Relaxed structures from a DFT study of an adlayer of PF3 on Si-terminated hexagonal MoSi2(10-11)

They can include metastable forms and reference structures, such as a clean host or a free molecule. Learned potentials proposed many of the starting structures, and made any amorphous part.

A slab (F18Mo18P6Si42), relaxed in rev-vdW-DF2 with the first 27 atoms held:
84
Lattice="10.3614 0 0 -1.1248 10.3002 0 0 0 25" pbc="T T F"
Si 4.466 0.665 6
Si 9.451 2.389 6.018
Si 7.545 4.098 6
Si 2.169 5.822 6.018
Si 0.262 7.532 6
Si 5.248 9.255 6.018
Si 1.502 1.751 6.596
Si 4.58 5.184 6.596
Si 7.659 8.617 6.596
Si 7.383 1.099 7.139
Mo 5.476 2.832 7.148
Si 0.1 4.532 7.139
Mo 8.555 6.265 7.148
Si 3.179 7.965 7.139
Mo 1.273 9.699 7.148
Mo 9.818 0.487 7.717
Mo 2.536 3.92 7.717
Mo 5.614 7.354 7.717
Si 3.408 1.566 8.296
Mo 8.417 3.292 8.287
Si 6.487 4.999 8.296
Mo 1.134 6.726 8.287
Si -0.796 8.433 8.296
Mo 4.213 10.159 8.287
Si 0.491 2.657 8.839
Si 3.57 6.09 8.839
Si 6.649 9.524 8.839
Si 1.373 0.374 9.392
Si 6.367 2.104 9.404
Si 4.454 3.808 9.39
Si 9.443 5.533 9.406
Si 7.533 7.24 9.391
Si 2.16 8.968 9.404
Si 8.771 1.46 10.071
Si 1.489 4.888 10.066
Si 4.567 8.325 10.065
Si 4.286 0.8 10.478
Si 7.365 4.235 10.493
Si 0.08 7.667 10.486
Mo 2.345 2.534 10.573
Mo 5.423 5.97 10.571
Mo 8.502 9.404 10.573
Mo 6.664 0.201 11.122
Mo 9.747 3.632 11.131
Mo 2.46 7.064 11.121
Mo 5.273 3.039 11.604
Mo 8.352 6.47 11.607
Mo 1.069 9.904 11.607
Si 0.291 1.261 11.9
Si 3.363 4.691 11.893
Si 6.451 8.132 11.889
Si 7.668 2.404 12.24
Si 0.389 5.832 12.229
Si 3.465 9.273 12.231
Si 3.556 1.531 12.75
Si 8.594 0.084 12.773
Si 1.319 3.499 12.787
Si 6.607 4.979 12.766
Si 4.396 6.963 12.751
Si -0.661 8.4 12.763
P 2.425 2.3 14.703
P 5.415 5.835 14.687
P 8.508 9.183 14.691
F 1.351 1.235 15.149
F 4.413 4.705 15.141
F 7.377 8.17 15.119
F 1.694 6.557 15.291
F 4.898 10.158 15.395
F 9.291 0.115 15.642
F 4.899 7.022 15.63
F 3.592 1.807 15.705
F 2.051 3.509 15.668
F 9.577 4.654 15.658
F 6.599 5.492 15.72
F -0.741 8.64 15.729
P 8.707 3.437 16.242
F 9.907 2.642 16.921
P 1.416 6.762 16.859
F 2.059 8.221 16.966
P 4.642 10.297 16.974
F 6.439 1.437 17.149
F 2.674 5.948 17.397
F 5.889 9.435 17.459
F 8.192 4.156 17.561

A slab (F18Mo18P6Si42), relaxed in rev-vdW-DF2 with the first 27 atoms held:
84
Lattice="10.3614 0 0 -1.1248 10.3002 0 0 0 25" pbc="T T F"
Si 4.466 0.665 6
Si 9.451 2.389 6.018
Si 7.545 4.098 6
Si 2.169 5.822 6.018
Si 0.262 7.532 6
Si 5.248 9.255 6.018
Si 1.502 1.751 6.596
Si 4.58 5.184 6.596
Si 7.659 8.617 6.596
Si 7.383 1.099 7.139
Mo 5.476 2.832 7.148
Si 0.1 4.532 7.139
Mo 8.555 6.265 7.148
Si 3.179 7.965 7.139
Mo 1.273 9.699 7.148
Mo 9.818 0.487 7.717
Mo 2.536 3.92 7.717
Mo 5.614 7.354 7.717
Si 3.408 1.566 8.296
Mo 8.417 3.292 8.287
Si 6.487 4.999 8.296
Mo 1.134 6.726 8.287
Si -0.796 8.433 8.296
Mo 4.213 10.159 8.287
Si 0.491 2.657 8.839
Si 3.57 6.09 8.839
Si 6.649 9.524 8.839
Si 1.377 0.37 9.387
Si 6.366 2.096 9.404
Si 4.457 3.804 9.386
Si 9.447 5.532 9.404
Si 7.535 7.237 9.386
Si 2.163 8.964 9.404
Si 8.771 1.461 10.074
Si 1.487 4.893 10.071
Si 4.565 8.326 10.072
Si 4.279 0.795 10.492
Si 7.36 4.227 10.482
Si 0.08 7.664 10.49
Mo 2.342 2.532 10.571
Mo 5.424 5.969 10.569
Mo 8.501 9.401 10.568
Mo 6.665 0.194 11.134
Mo 9.744 3.628 11.134
Mo 2.466 7.057 11.138
Mo 5.27 3.025 11.606
Mo 8.347 6.459 11.605
Mo 1.066 9.887 11.604
Si 0.334 1.278 11.892
Si 3.401 4.703 11.88
Si 6.474 8.139 11.878
Si 7.652 2.438 12.25
Si 0.368 5.867 12.242
Si 3.448 9.293 12.245
Si 8.635 0.152 12.733
Si 1.346 3.573 12.746
Si 6.575 4.961 12.749
Si 3.489 1.534 12.767
Si 4.43 6.999 12.764
Si -0.728 8.404 12.761
P 2.089 2.17 14.626
P 5.299 5.612 14.638
P 8.268 9.073 14.623
F 0.664 2.377 15.34
F 3.837 5.525 15.269
F 6.8 9.168 15.261
F 2.326 0.785 15.383
F 1.069 6.676 15.393
F 5.805 4.359 15.518
F 5.934 6.723 15.547
F 8.597 7.748 15.458
F 8.996 10.114 15.544
F 5.222 0.1 15.588
F 2.934 3.11 15.556
P 2.001 7.754 16.142
P 6.232 1.151 16.264
P 9.029 4.518 16.553
F 0.83 8.578 16.83
F 5.144 1.973 17.078
F 8.55 3.132 17.191
F 0.038 4.644 17.346
F 2.392 6.864 17.394
F 6.723 0.229 17.46
F 8.159 5.479 17.471
